Relaxed structures from a DFT study of these cases:
- the reaction O-H* + MoOCl4 → O-MoOCl3* + HCl on amorphous Al2O3 with 7.2 OH per nm²
- the reaction MoOCl4 → MoOCl3* + Cl* on amorphous Al2O3 with 7.2 OH per nm²
- MoOCl4 adsorbed on amorphous Al2O3 with 7.2 OH per nm²

They can include metastable forms and reference structures, such as a clean host or a free molecule. Learned potentials proposed many of the starting structures, and made any amorphous part.

A slab (Al36H14O61), relaxed in r2SCAN+rVV10 with the first 52 atoms held:
111
Lattice="10.3634 0 0 -0.0736 10.699 0 0 0 30" pbc="T T F"
H 0.559 4.656 6
H 9.607 0.713 6.198
H 5.632 10.403 6.731
O 0.467 5.129 6.828
O 9.748 10.666 6.761
H 9.216 6.821 7.071
O 5.081 10.394 7.52
H 5.85 3.325 7.611
H 1.074 0.032 7.696
O 8.667 6.339 7.703
O 9.895 2.857 7.856
O 7.309 9.059 7.923
O 7.394 1.112 8.008
O 5.21 2.731 8.013
O 2.407 3.369 8.13
Al 9.449 4.684 8.081
Al 1.776 5.05 8.104
O 2.843 6.349 8.106
Al 8.641 10.293 8.097
O 1.708 0.529 8.281
Al 1.059 2.227 8.485
Al 5.694 1.061 8.626
O 7.882 4.029 8.639
O 9.609 8.793 8.656
Al 8.473 2.212 8.85
Al 5.698 9.097 8.78
Al 8.071 7.672 8.858
O 3.776 9.044 9.201
Al 3.864 3.176 9.336
O 0.419 4.942 9.326
O 9.387 0.712 9.424
Al 3.141 7.388 9.432
O 4.031 1.361 9.509
O 6.329 7.542 9.528
Al 2.936 10.63 9.5
O 5.972 10.427 9.972
Al 6.879 4.149 10.114
O 0.801 2.328 10.245
O 5.134 4.168 10.174
Al 10.305 8.272 10.16
O 1.593 7.613 10.329
O 9.011 7.104 10.36
O 7.605 2.534 10.503
O 2.728 4.054 10.619
Al 0.226 0.58 10.739
O 4.096 6.629 10.674
Al 0.954 4.024 10.782
O 1.936 10.629 10.955
O 7.274 5.504 11.122
Al 5.875 6.843 11.183
O 9.971 9.604 11.252
Al 4.009 4.947 11.604
Al 5.886 10.122 11.642
Al 8.892 5.934 11.7
O 10.055 4.546 11.953
Al 8.014 1.818 12.089
Al 1.987 7.267 12.083
O 9.743 1.33 12.209
O 6.371 8.449 12.192
O 4.387 10.533 12.501
O 6.888 0.553 12.576
O 2.475 5.649 12.567
O 5.234 5.972 12.621
O 0.265 7.421 12.662
Al 2.551 10.396 12.689
O 4.511 3.57 12.771
Al 10.093 9.123 12.897
O 2.731 8.533 13.065
O 7.629 3.125 13.179
O 2.306 1.427 13.322
O 8.611 5.927 13.511
O 0.876 10.225 13.533
Al 0.397 1.206 13.71
Al 3.491 2.587 13.832
Al 6.01 3.334 13.782
Al 9.673 4.36 13.809
Al 7.061 8.506 13.872
Al 5.343 0.234 14.044
O 8.813 8.619 13.962
O 0.302 2.915 14.342
Al 2.266 5.353 14.31
Al 5.127 6.142 14.326
O 5.069 1.912 14.497
O 0.547 5.512 14.534
Al 9.955 7.037 14.46
H 1.248 3.25 14.657
O 2.619 3.736 14.8
O 6.489 7.144 14.805
O 6.619 9.991 14.786
O 9.396 0.921 14.919
O 6.044 4.715 14.918
O 3.488 6.566 14.877
Al 2.845 8.334 14.935
O 3.881 9.99 14.907
Al 7.64 5.626 15.093
O 0.977 8.044 15.175
O 8.653 4.134 15.34
Al 8.044 10.652 15.651
Al 9.172 2.511 15.861
O 8.852 6.737 15.942
H 3.881 10.069 15.877
H 0.81 8.404 16.055
H 8.57 7.581 16.35
O 7.613 1.558 16.365
O 3.016 8.616 16.688
O 8.496 9.417 16.787
H 7.003 1.772 17.071
O 10.123 2.468 17.288
H 2.948 7.882 17.298
H 0.34 3.191 17.519
H 8.962 9.676 17.583

A slab (Al36Cl4H14MoO62), relaxed in r2SCAN+rVV10 with the first 52 atoms held:
117
Lattice="10.3634 0 0 -0.0736 10.699 0 0 0 30" pbc="T T F"
H 0.559 4.656 6
H 9.607 0.713 6.198
H 5.632 10.403 6.731
O 0.467 5.129 6.828
O 9.748 10.666 6.761
H 9.216 6.821 7.071
O 5.081 10.394 7.52
H 5.85 3.325 7.611
H 1.074 0.032 7.696
O 8.667 6.339 7.703
O 9.895 2.857 7.856
O 7.309 9.059 7.923
O 7.394 1.112 8.008
O 5.21 2.731 8.013
O 2.407 3.369 8.13
Al 9.449 4.684 8.081
Al 1.776 5.05 8.104
O 2.843 6.349 8.106
Al 8.641 10.293 8.097
O 1.708 0.529 8.281
Al 1.059 2.227 8.485
Al 5.694 1.061 8.626
O 7.882 4.029 8.639
O 9.609 8.793 8.656
Al 8.473 2.212 8.85
Al 5.698 9.097 8.78
Al 8.071 7.672 8.858
O 3.776 9.044 9.201
Al 3.864 3.176 9.336
O 0.419 4.942 9.326
O 9.387 0.712 9.424
Al 3.141 7.388 9.432
O 4.031 1.361 9.509
O 6.329 7.542 9.528
Al 2.936 10.63 9.5
O 5.972 10.427 9.972
Al 6.879 4.149 10.114
O 0.801 2.328 10.245
O 5.134 4.168 10.174
Al 10.305 8.272 10.16
O 1.593 7.613 10.329
O 9.011 7.104 10.36
O 7.605 2.534 10.503
O 2.728 4.054 10.619
Al 0.226 0.58 10.739
O 4.096 6.629 10.674
Al 0.954 4.024 10.782
O 1.936 10.629 10.955
O 7.274 5.504 11.122
Al 5.875 6.843 11.183
O 9.971 9.604 11.252
Al 4.009 4.947 11.604
Al 5.881 10.114 11.638
Al 8.889 5.93 11.701
O 10.061 4.551 11.954
Al 8.01 1.817 12.092
Al 1.996 7.272 12.084
O 9.74 1.322 12.219
O 6.375 8.449 12.195
O 4.384 10.534 12.498
O 6.874 0.553 12.575
O 2.486 5.657 12.575
O 5.238 5.972 12.616
O 0.288 7.438 12.679
Al 2.548 10.41 12.684
O 4.509 3.572 12.776
Al 10.095 9.133 12.895
O 2.739 8.545 13.063
O 7.619 3.119 13.178
O 2.311 1.426 13.334
O 8.624 5.935 13.508
O 0.877 10.228 13.539
Al 0.389 1.208 13.733
Al 3.494 2.588 13.846
Al 6.008 3.335 13.79
Al 9.69 4.372 13.817
Al 7.077 8.512 13.878
Al 5.376 0.24 14.02
O 8.827 8.615 13.957
O 0.314 2.923 14.336
Al 2.278 5.357 14.318
Al 5.144 6.141 14.318
O 5.07 1.904 14.495
O 0.56 5.523 14.54
Al 9.977 7.055 14.464
H 1.249 3.252 14.665
O 2.639 3.748 14.811
O 6.495 7.151 14.806
O 6.636 9.999 14.782
O 6.054 4.721 14.917
O 3.51 6.58 14.879
Al 2.86 8.344 14.91
O 3.936 9.917 14.921
O 9.388 0.944 14.952
Al 7.653 5.641 15.094
O 1.028 8.046 15.221
O 8.654 4.146 15.329
Al 8.035 10.663 15.691
Al 9.125 2.529 15.894
O 8.869 6.755 15.935
H 4.049 10.108 15.868
H 0.872 8.17 16.171
H 8.584 7.602 16.344
O 7.575 1.568 16.376
O 3.111 8.376 16.76
O 8.46 9.394 16.784
Cl 1.725 0.257 16.96
H 6.978 1.744 17.105
H 3.479 7.537 17.056
O 10.042 2.55 17.336
H 9.059 9.555 17.518
H 0.192 3.31 17.605
Cl 4.702 10.692 18.011
Mo 2.662 9.623 18.544
Cl 0.7 8.336 18.625
Cl 3.83 7.919 19.569
O 2.351 10.524 19.905
